Relaxed structures from a DFT study of the Σ3 (552)/(112)[1-10] asymmetric tilt grain boundary in CsCl-type NiAl

They can include metastable forms and reference structures, such as a clean host or a free molecule. Learned potentials proposed many of the starting structures, and made any amorphous part.

One form of the boundary (67 Al and 67 Ni atoms), relaxed in r2SCAN:
134
Lattice="4.05 0 0 0 14.8805 -0.0017 2.025 4.0191 26.7707" pbc="T T T"
Al 1.012 3.01 0.206
Ni 1.012 10.487 0.216
Ni 3.037 1.651 0.591
Al 3.037 9.113 0.597
Al 1.012 0.299 0.935
Ni 1.012 7.724 0.955
Al 3.037 6.319 1.371
Ni 3.037 13.802 1.427
Al 1.012 12.426 1.736
Ni 1.012 4.94 1.769
Al 3.037 3.578 2.105
Ni 3.037 11.09 2.153
Al 1.012 9.645 2.538
Ni 1.012 2.176 2.619
Ni 3.037 8.239 2.942
Al 3.037 0.825 2.974
Ni 1.012 14.374 3.171
Al 1.012 6.872 3.256
Ni 3.037 5.454 3.763
Al 3.037 13.046 3.902
Ni 1.012 11.589 3.996
Al 1.012 4.082 4.156
Ni 3.037 2.801 4.332
Al 3.037 10.23 4.427
Ni 1.012 8.727 4.882
Al 1.012 1.272 5.056
Al 3.037 7.374 5.32
Ni 1.012 6.081 5.473
Ni 1.012 13.567 5.45
Al 3.037 4.588 6.208
Al 1.012 10.65 6.3
Ni 3.037 12.036 6.3
Al 3.037 14.487 6.369
Ni 3.037 1.999 6.559
Ni 3.037 9.373 6.628
Al 1.012 7.881 7.364
Al 1.012 2.899 7.479
Ni 1.012 15.326 7.503
Ni 1.012 5.28 7.706
Al 1.012 12.859 7.673
Al 3.037 6.167 8.641
Al 3.037 11.017 8.561
Ni 3.037 3.704 8.654
Ni 3.037 13.566 8.775
Al 3.037 16.055 8.77
Ni 3.037 8.538 8.877
Ni 1.012 2.027 9.846
Ni 1.012 6.99 9.816
Al 1.012 9.463 9.822
Al 1.012 4.479 9.923
Ni 1.012 11.925 9.916
Al 1.012 14.435 9.903
Al 3.037 2.839 11.038
Ni 3.037 5.323 11.009
Ni 3.037 10.277 10.984
Al 3.037 7.774 11.097
Al 3.037 12.742 11.052
Ni 3.037 15.214 11.08
Ni 1.012 3.651 12.239
Al 1.012 6.145 12.203
Ni 1.012 8.62 12.2
Al 1.012 11.083 12.225
Ni 1.012 13.568 12.222
Al 1.012 16.068 12.207
Al 3.037 4.497 13.361
Ni 3.037 6.972 13.412
Al 3.037 9.448 13.386
Ni 3.037 11.925 13.359
Al 3.037 14.399 13.41
Ni 3.037 16.889 13.384
Ni 5.062 5.329 14.549
Al 5.062 7.814 14.546
Ni 5.062 15.246 14.533
Al 5.062 2.828 14.565
Ni 5.062 10.276 14.571
Al 5.062 12.752 14.568
Ni 3.037 3.683 15.692
Al 3.037 6.154 15.719
Al 3.037 11.122 15.674
Al 3.037 16.058 15.733
Ni 3.037 8.619 15.788
Ni 3.037 13.573 15.762
Al 5.062 14.418 16.849
Al 5.062 4.462 16.868
Ni 5.062 6.971 16.855
Al 5.062 9.434 16.949
Ni 5.062 16.87 16.925
Ni 5.062 11.907 16.955
Ni 3.037 10.358 17.894
Al 3.037 2.842 18.001
Ni 3.037 5.331 17.996
Al 3.037 12.729 18.13
Ni 3.037 15.192 18.117
Al 3.037 7.879 18.21
Al 5.062 6.038 19.098
Ni 5.062 13.617 19.065
Ni 5.062 3.57 19.268
Al 5.062 15.998 19.292
Al 5.062 11.016 19.407
Ni 3.037 9.524 20.143
Ni 3.037 16.898 20.212
Al 3.037 4.41 20.402
Ni 3.037 6.861 20.471
Al 5.062 8.247 20.471
Al 3.037 14.308 20.563
Ni 5.062 5.329 21.321
Ni 5.062 12.816 21.298
Al 3.037 11.523 21.451
Al 5.062 17.624 21.716
Ni 5.062 10.169 21.889
Al 3.037 8.666 22.344
Ni 3.037 16.096 22.439
Al 5.062 14.815 22.615
Ni 5.062 7.307 22.775
Al 3.037 5.85 22.869
Ni 3.037 13.443 23.008
Al 5.062 12.025 23.515
Ni 5.062 4.522 23.6
Ni 3.037 10.658 23.829
Al 3.037 18.072 23.797
Al 5.062 9.252 24.233
Ni 5.062 16.721 24.152
Ni 3.037 7.806 24.618
Al 3.037 15.319 24.666
Al 5.062 6.471 25.035
Ni 5.062 13.956 25.002
Ni 3.037 5.094 25.344
Al 3.037 12.578 25.4
Ni 5.062 11.173 25.816
Al 5.062 18.597 25.836
Al 3.037 9.783 26.174
Ni 3.037 17.246 26.18
Ni 5.062 8.41 26.555
Al 5.062 15.887 26.565

One form of the boundary (70 Al and 70 Ni atoms), relaxed in r2SCAN:
140
Lattice="4.05 0 0 0 14.8805 0.0088 0 5.1305 27.9667" pbc="T T T"
Al 2.025 0 0
Al 0 6.09 0.368
Ni 0 13.468 0.466
Ni 2.025 4.748 0.658
Al 2.025 12.072 0.874
Al 0 3.375 1.067
Ni 0 10.674 1.266
Ni 2.025 1.997 1.462
Al 2.025 9.311 1.669
Al 0 0.612 1.864
Ni 0 7.954 2.014
Ni 2.025 14.054 2.331
Al 2.025 6.624 2.355
Ni 0 5.278 2.785
Al 0 12.613 2.794
Al 2.025 3.936 2.948
Ni 2.025 11.219 3.232
Ni 0 2.616 3.406
Al 0 9.851 3.589
Al 2.025 1.139 3.769
Ni 2.025 8.452 4.109
Ni 0 14.651 4.119
Al 0 7.113 4.433
Ni 2.025 5.746 4.621
Al 2.025 13.202 4.648
Ni 2.025 3.107 5.119
Ni 0 11.709 5.212
Al 0 4.487 5.422
Al 0 1.719 5.652
Al 2.025 10.406 5.67
Ni 0 9.085 5.842
Ni 2.025 15.225 6.094
Al 0 13.828 6.341
Al 2.025 7.545 6.577
Ni 2.025 4.901 6.988
Ni 2.025 12.502 6.985
Al 2.025 2.443 7.312
Al 0 10.849 7.735
Al 0 5.866 7.957
Ni 0 3.41 8.136
Ni 0 8.283 8.104
Al 0 15.702 8.26
Ni 0 13.143 8.498
Ni 2.025 6.709 9.068
Al 2.025 9.19 9.077
Al 2.025 4.215 9.325
Ni 2.025 11.607 9.349
Al 2.025 14.077 9.291
Ni 2.025 16.56 9.523
Ni 0 9.996 10.247
Ni 0 5.073 10.398
Al 0 7.519 10.354
Al 0 2.562 10.509
Ni 0 14.896 10.557
Al 0 12.401 10.666
Al 2.025 5.89 11.53
Ni 2.025 8.371 11.49
Al 2.025 10.806 11.642
Ni 2.025 3.365 11.654
Al 2.025 15.733 11.75
Ni 2.025 13.278 11.75
Ni 0 6.706 12.682
Al 0 9.199 12.693
Al 0 4.226 12.757
Ni 0 16.593 12.843
Al 0 14.115 12.925
Ni 0 11.642 12.963
Ni 2.025 5.05 13.87
Al 2.025 7.548 13.862
Al 2.025 2.573 13.982
Ni 2.025 10.014 13.982
Al 2.025 12.48 14.101
Ni 2.025 14.978 14.093
Al 0 5.912 15.039
Ni 0 8.385 15.001
Ni 0 3.435 15.12
Al 0 15.802 15.206
Al 0 10.828 15.271
Ni 0 13.321 15.282
Al 2.025 4.294 16.214
Ni 2.025 6.75 16.214
Al 2.025 9.222 16.322
Ni 2.025 16.663 16.309
Al 2.025 14.138 16.434
Ni 2.025 11.657 16.474
Al 0 7.626 17.297
Ni 0 5.131 17.407
Al 0 17.465 17.455
Al 0 12.508 17.61
Ni 0 14.955 17.566
Ni 0 10.032 17.717
Ni 2.025 3.468 18.44
Ni 2.025 8.42 18.615
Al 2.025 15.813 18.639
Al 2.025 5.951 18.673
Al 2.025 10.837 18.886
Ni 2.025 13.318 18.895
Ni 0 6.884 19.465
Al 0 4.325 19.703
Ni 0 16.617 19.827
Ni 0 11.745 19.859
Al 0 14.161 20.007
Al 0 9.178 20.229
Al 2.025 17.584 20.652
Ni 2.025 7.525 20.978
Ni 2.025 15.126 20.976
Al 2.025 12.483 21.387
Al 0 6.199 21.622
Ni 2.025 4.802 21.87
Ni 0 10.943 22.122
Al 2.025 9.622 22.294
Al 0 18.308 22.311
Al 0 15.541 22.542
Ni 0 8.318 22.752
Ni 2.025 16.92 22.845
Al 2.025 6.826 23.315
Ni 2.025 14.282 23.343
Al 0 12.915 23.531
Ni 0 5.377 23.845
Ni 2.025 11.575 23.854
Al 2.025 18.889 24.195
Al 0 10.176 24.375
Ni 0 17.412 24.558
Ni 2.025 8.809 24.732
Al 2.025 16.092 25.016
Al 0 7.415 25.17
Ni 0 14.75 25.179
Ni 2.025 5.973 25.633
Al 2.025 13.404 25.609
Ni 0 12.074 25.95
Al 0 19.416 26.1
Al 2.025 10.716 26.294
Ni 2.025 18.03 26.502
Ni 0 9.353 26.698
Al 0 16.652 26.897
Al 2.025 7.955 27.09
Ni 2.025 15.279 27.306
Ni 0 6.56 27.497
Al 0 13.938 27.596
Ni 2.025 12.571 27.967
